Relaxed point defects in Bi2TeSe2 (R-3m)

Each is one defect in a periodic cell, named by the atoms that it adds and removes. Nearby atoms may have rearranged, and its site needn't be the most stable one. Unless it was free, the lattice is the bulk crystal's, which may come from another functional.

Se in place of one Bi atom (Bi19Se21Te10, charge -1), relaxed in r2SCAN+rVV10:
50
Lattice="-10.5889 3.6681 0 -4.2356 -4.8908 -9.9578 -6.3533 -6.1135 9.9578" pbc="T T T"
Bi -12.704 -2.441 -7.861
Bi -8.461 -2.45 -7.876
Se -14.831 -3.669 -6.387
Se -10.569 -3.68 -6.395
Se -6.356 -3.694 -6.399
Se -12.685 0.017 -6.381
Se -14.854 -1.236 -3.666
Se -16.931 -4.895 -3.614
Se -12.724 -4.891 -3.641
Se -8.461 -4.882 -3.618
Se -10.607 -1.235 -3.614
Se -6.382 -1.236 -3.65
Bi -19.074 -6.148 -2.177
Bi -10.595 -6.106 -2.161
Bi -12.698 -2.425 -2.171
Bi -4.258 -2.448 -2.158
Bi -6.343 -6.112 -2.128
Bi -10.711 1.128 -2.053
Bi -14.821 -5.995 -2.028
Bi -8.385 -2.487 -2.037
Te -16.955 -7.334 -0.018
Te -12.693 -7.344 -0.03
Te -8.485 -7.34 -0.032
Te -10.615 -3.666 -0.047
Te -6.313 -3.691 -0.018
Te -14.83 -3.608 -0.006
Te -12.783 -0.035 -0.026
Te -8.459 0.021 -0.02
Te -4.23 -0.002 -0.045
Bi -16.915 -4.857 2.049
Bi -8.459 -4.886 2.029
Bi -6.357 -1.254 2.035
Bi -2.113 -1.257 2.018
Bi -10.601 -1.217 2.048
Bi -10.574 -8.567 2.096
Bi -12.709 -4.871 2.077
Se -14.836 -1.224 3.337
Se -8.474 -2.426 3.544
Se -14.819 -6.095 3.579
Se -10.583 -6.088 3.561
Se -6.5 -6.129 3.686
Se -12.548 -2.494 3.685
Se -4.232 -2.364 3.654
Se -8.496 -7.381 6.315
Se -14.848 -3.683 6.333
Se -10.576 -3.666 6.336
Se -6.366 -3.664 6.308
Bi -12.717 -4.86 7.757
Bi -8.504 -4.885 7.785
Te -16.936 -2.446 9.948

Se in place of one Bi atom (Bi19Se21Te10, atomic moments summing to 0.6 μB), loosely relaxed in r2SCAN+rVV10:
50
Lattice="-10.5889 3.6681 0 -4.2356 -4.8908 -9.9578 -6.3533 -6.1135 9.9578" pbc="T T T"
Te -4.241 -4.894 -9.93
Bi -8.458 -2.481 -7.846
Bi -12.688 -2.426 -7.81
Se -14.827 -3.653 -6.363
Se -10.57 -3.701 -6.363
Se -6.351 -3.708 -6.372
Se -12.671 0.036 -6.352
Se -14.851 -1.236 -3.657
Se -16.945 -4.903 -3.612
Se -12.725 -4.898 -3.627
Se -8.468 -4.907 -3.624
Se -10.607 -1.23 -3.606
Se -6.377 -1.23 -3.648
Bi -19.06 -6.131 -2.166
Bi -12.711 -2.424 -2.182
Bi -4.263 -2.443 -2.157
Bi -10.596 -6.113 -2.138
Bi -6.361 -6.117 -2.124
Bi -10.698 1.156 -2.066
Bi -14.817 -6.01 -2.021
Bi -8.405 -2.485 -2.045
Te -16.952 -7.328 0.011
Te -12.7 -7.338 0
Te -8.481 -7.34 -0.008
Te -10.606 -3.664 -0.014
Te -6.319 -3.683 -0.029
Te -14.825 -3.616 0.008
Te -12.766 -0.022 -0.032
Te -8.453 0.012 0.014
Te -4.238 -0.003 -0.027
Bi -16.89 -4.889 2.039
Bi -8.491 -4.853 2.027
Bi -6.391 -1.264 2.037
Bi -2.07 -1.247 1.999
Bi -10.571 -8.559 2.134
Bi -12.736 -4.903 2.081
Bi -10.605 -1.176 2.05
Se -14.845 -1.232 2.883
Se -14.821 -6.111 3.599
Se -10.576 -6.074 3.58
Se -4.249 -2.56 3.631
Se -8.499 -2.415 3.556
Se -6.353 -6.045 3.654
Se -12.656 -2.436 3.661
Se -8.473 -7.352 6.31
Se -14.842 -3.672 6.34
Se -10.592 -3.654 6.331
Se -6.371 -3.671 6.33
Bi -12.709 -4.861 7.749
Bi -8.507 -4.889 7.798

Se in place of one Bi atom (Bi19Se21Te10, charge +1), relaxed in HSE06:
50
Lattice="-10.5889 3.6681 0 -4.2356 -4.8908 -9.9578 -6.3533 -6.1135 9.9578" pbc="T T T"
Te -4.245 -4.885 -9.924
Bi -8.459 -2.53 -7.822
Bi -12.647 -2.413 -7.779
Se -10.571 -3.702 -6.371
Se -6.331 -3.696 -6.392
Se -14.81 -3.629 -6.408
Se -12.659 0.046 -6.373
Se -12.734 -4.896 -3.557
Se -8.485 -4.914 -3.553
Se -14.845 -1.229 -3.591
Se -10.608 -1.222 -3.554
Se -6.379 -1.226 -3.585
Se -16.94 -4.9 -3.546
Bi -12.73 -2.407 -2.192
Bi -19.037 -6.114 -2.117
Bi -10.607 -6.13 -2.082
Bi -6.398 -6.137 -2.091
Bi -4.285 -2.433 -2.115
Bi -14.813 -6.038 -1.996
Bi -8.453 -2.476 -2.025
Bi -10.664 1.189 -2.048
Te -16.95 -7.325 0.037
Te -12.705 -7.321 0.043
Te -8.477 -7.34 -0.006
Te -10.581 -3.665 0.039
Te -6.322 -3.667 -0.032
Te -14.816 -3.643 0.002
Te -12.741 -0.003 -0.022
Te -4.242 -0.019 0.004
Te -8.472 -0.009 0.08
Bi -12.78 -4.966 2.021
Bi -16.866 -4.931 1.986
Bi -8.542 -4.816 2.003
Bi -6.413 -1.297 2.02
Bi -2.025 -1.228 1.951
Bi -10.602 -1.109 2.006
Bi -10.557 -8.553 2.161
Se -14.829 -1.232 2.449
Se -14.824 -6.141 3.542
Se -10.58 -6.072 3.537
Se -6.071 -5.955 3.537
Se -4.233 -2.75 3.515
Se -8.518 -2.425 3.506
Se -12.978 -2.282 3.533
Se -8.442 -7.325 6.372
Se -14.814 -3.683 6.425
Se -10.624 -3.669 6.381
Se -6.379 -3.677 6.422
Bi -12.688 -4.873 7.772
Bi -8.501 -4.925 7.842

Se in place of one Bi atom (Bi19Se21Te10, atomic moments summing to 0.7 μB), relaxed in HSE06:
50
Lattice="-10.5889 3.6681 0 -4.2356 -4.8908 -9.9578 -6.3533 -6.1135 9.9578" pbc="T T T"
Te -14.821 -1.258 -9.865
Bi -8.419 -2.49 -7.864
Bi -12.689 -2.458 -7.814
Se -14.83 -3.665 -6.395
Se -10.539 -3.718 -6.407
Se -6.325 -3.712 -6.419
Se -12.671 0.019 -6.415
Se -16.956 -4.905 -3.565
Se -12.723 -4.906 -3.551
Se -8.463 -4.92 -3.553
Se -14.855 -1.244 -3.609
Se -10.676 -1.207 -3.578
Se -6.373 -1.207 -3.612
Bi -19.031 -6.128 -2.175
Bi -12.732 -2.416 -2.172
Bi -10.588 -6.133 -2.083
Bi -6.359 -6.116 -2.094
Bi -4.242 -2.438 -2.138
Bi -10.73 1.156 -2.061
Bi -14.789 -6.02 -1.971
Bi -8.408 -2.463 -2.039
Te -6.365 -3.641 -0.084
Te -12.775 -0.015 -0.055
Te -12.698 -7.346 -0.017
Te -8.473 -7.337 0.011
Te -10.604 -3.655 -0.009
Te -14.814 -3.62 0.035
Te -8.468 0.025 -0.018
Te -4.24 -0.02 -0.018
Te -16.944 -7.324 0.054
Bi -16.841 -4.943 1.99
Bi -8.52 -4.843 1.984
Bi -6.452 -1.232 2.008
Bi -2.023 -1.233 1.964
Bi -10.542 -8.566 2.119
Bi -10.647 -1.238 2.111
Bi -12.683 -4.835 2.151
Se -15.086 -1.115 2.519
Se -10.519 -6.078 3.549
Se -4.404 -2.684 3.542
Se -8.513 -2.407 3.515
Se -14.808 -6.123 3.556
Se -6.258 -5.906 3.572
Se -12.526 -2.531 3.676
Se -8.483 -7.343 6.368
Se -14.815 -3.651 6.376
Se -10.554 -3.671 6.417
Se -6.358 -3.674 6.416
Bi -12.716 -4.888 7.767
Bi -8.518 -4.854 7.886

Se in place of one Bi atom (Bi19Se21Te10, charge -1), relaxed in HSE06:
50
Lattice="-10.5889 3.6681 0 -4.2356 -4.8908 -9.9578 -6.3533 -6.1135 9.9578" pbc="T T T"
Bi -8.459 -2.457 -7.901
Bi -12.701 -2.433 -7.883
Se -10.568 -3.679 -6.456
Se -6.358 -3.69 -6.456
Se -14.826 -3.671 -6.45
Se -12.685 0.021 -6.438
Se -16.939 -4.892 -3.558
Se -12.723 -4.887 -3.575
Se -8.46 -4.891 -3.561
Se -14.857 -1.231 -3.6
Se -6.379 -1.233 -3.585
Se -10.626 -1.229 -3.545
Bi -19.073 -6.15 -2.151
Bi -10.597 -6.107 -2.136
Bi -6.348 -6.115 -2.106
Bi -12.706 -2.425 -2.148
Bi -4.258 -2.441 -2.133
Bi -14.829 -5.992 -2.005
Bi -8.385 -2.492 -2.017
Bi -10.719 1.138 -2.03
Te -16.953 -7.333 -0.018
Te -12.696 -7.343 -0.031
Te -8.484 -7.338 -0.027
Te -10.619 -3.665 -0.049
Te -6.329 -3.682 -0.029
Te -14.837 -3.625 -0.015
Te -12.767 -0.029 -0.038
Te -8.456 0.022 -0.017
Te -4.23 -0.003 -0.042
Bi -16.91 -4.854 2.022
Bi -8.455 -4.89 2.009
Bi -6.353 -1.261 2.014
Bi -2.108 -1.256 1.992
Bi -10.602 -1.223 2.026
Bi -10.572 -8.574 2.072
Bi -12.703 -4.863 2.055
Se -14.827 -1.231 3.303
Se -14.816 -6.095 3.511
Se -10.582 -6.093 3.499
Se -8.476 -2.428 3.483
Se -6.486 -6.123 3.633
Se -12.554 -2.487 3.645
Se -4.231 -2.39 3.606
Se -8.502 -7.379 6.369
Se -14.832 -3.674 6.389
Se -10.577 -3.672 6.385
Se -6.366 -3.67 6.369
Bi -12.712 -4.855 7.78
Bi -8.517 -4.884 7.811
Te -16.933 -2.446 9.948
